Relaxed structures: I4/mmm In(110) on P-3m1 Rb2PtC2(10-10)

5 cells of In(110) on 2 of Rb2PtC2(10-10), with [1-1-3] along [1-213]; the film is strained by +1.7% and −1.0% in the plane and −0.4% along its normal. The learned potential PET-MAD placed the film on the substrate, for up to three pairs of terminations. DFT then relaxed up to 6 Å on each side of the interface, with the rest of the substrate held and the rest of the film rigid, and the same atoms of each slab alone.

The interface (C20In25Pt10Rb20), relaxed in r2SCAN+rVV10:
75
Lattice="5.1905 5.3518 0 -5.1905 5.3518 0 0 0 48" pbc="T T F"
Rb 1.634 2.676 7.299
Rb 1.634 8.028 7.299
C -3.443 5.347 8.738
C -2.177 5.347 8.72
Pt -0.216 5.344 8.701
C 1.748 5.347 8.738
C 3.013 5.347 8.72
Pt 4.974 5.344 8.701
Rb -1.453 2.674 10.3
Rb -1.453 8.025 10.3
Rb -3.778 5.353 11.778
Rb 1.412 5.353 11.778
C -1.96 2.676 13.32
Pt 0 2.676 13.32
C 1.96 2.676 13.32
C -1.96 8.028 13.32
Pt 0 8.028 13.32
C 1.96 8.028 13.32
Rb -1.467 5.352 14.865
Rb 3.723 5.352 14.865
Rb 1.467 2.676 16.41
Rb 1.467 8.028 16.41
Pt 0 0 17.954
C -3.23 5.352 17.954
C -1.96 5.352 17.954
Pt 0 5.352 17.954
C 1.96 5.352 17.954
C 3.23 5.352 17.954
Rb -1.467 2.676 19.499
Rb -1.467 8.028 19.499
Rb -3.723 5.352 21.044
Rb 1.467 5.352 21.044
C -1.96 2.676 22.589
Pt 0 2.676 22.589
C 1.96 2.676 22.589
C -1.96 8.028 22.589
Pt 0 8.028 22.589
C 1.96 8.028 22.589
Rb 3.77 5.352 24.103
Rb -1.518 5.352 24.162
Rb 1.426 2.704 25.658
Rb 1.428 8 25.657
Pt -4.987 5.351 27.116
C 3.433 5.351 27.134
C -3.023 5.351 27.182
C 2.175 5.351 27.237
C -1.762 5.352 27.271
Pt 0.206 5.353 27.399
Rb -1.764 2.633 28.673
Rb -1.761 8.07 28.671
In 0.708 5.352 30.072
In -2.282 5.311 31.337
In 0.785 2.231 31.389
In 3.734 5.379 31.354
In 0.73 8.457 31.4
In -0.765 3.702 33.615
In 2.363 3.823 33.628
In -0.892 6.867 33.609
In 2.239 6.986 33.647
In -4.452 5.347 33.85
In 1.785 2.134 36.245
In -2.367 4.275 36.245
In 0.747 5.345 36.245
In 3.861 6.415 36.245
In -0.291 8.556 36.245
In -0.29 3.199 38.57
In 2.824 4.269 38.57
In -4.442 5.34 38.57
In -1.328 6.41 38.57
In 1.786 7.48 38.57
In 1.786 2.132 40.895
In -2.366 4.273 40.895
In 0.748 5.344 40.895
In 3.863 6.414 40.895
In -0.29 8.555 40.895

The strained slab of I4/mmm In(110) alone (In25), relaxed in r2SCAN+rVV10:
25
Lattice="5.1905 5.3518 0 -5.1905 5.3518 0 0 0 22.4" pbc="T T F"
In 1.792 2.115 6.403
In -2.361 4.255 6.403
In 0.754 5.326 6.403
In 3.868 6.396 6.403
In -0.284 8.537 6.403
In -0.285 3.184 8.812
In 2.83 4.255 8.812
In -4.437 5.325 8.812
In -1.323 6.395 8.812
In 1.792 7.466 8.812
In 1.792 2.115 11.2
In -2.361 4.256 11.2
In 0.754 5.327 11.2
In 3.868 6.397 11.2
In -0.285 8.538 11.2
In -0.283 3.18 13.525
In 2.831 4.251 13.525
In -4.436 5.321 13.525
In -1.322 6.392 13.525
In 1.793 7.462 13.525
In 1.793 2.114 15.85
In -2.359 4.255 15.85
In 0.755 5.325 15.85
In 3.869 6.396 15.85
In -0.283 8.536 15.85
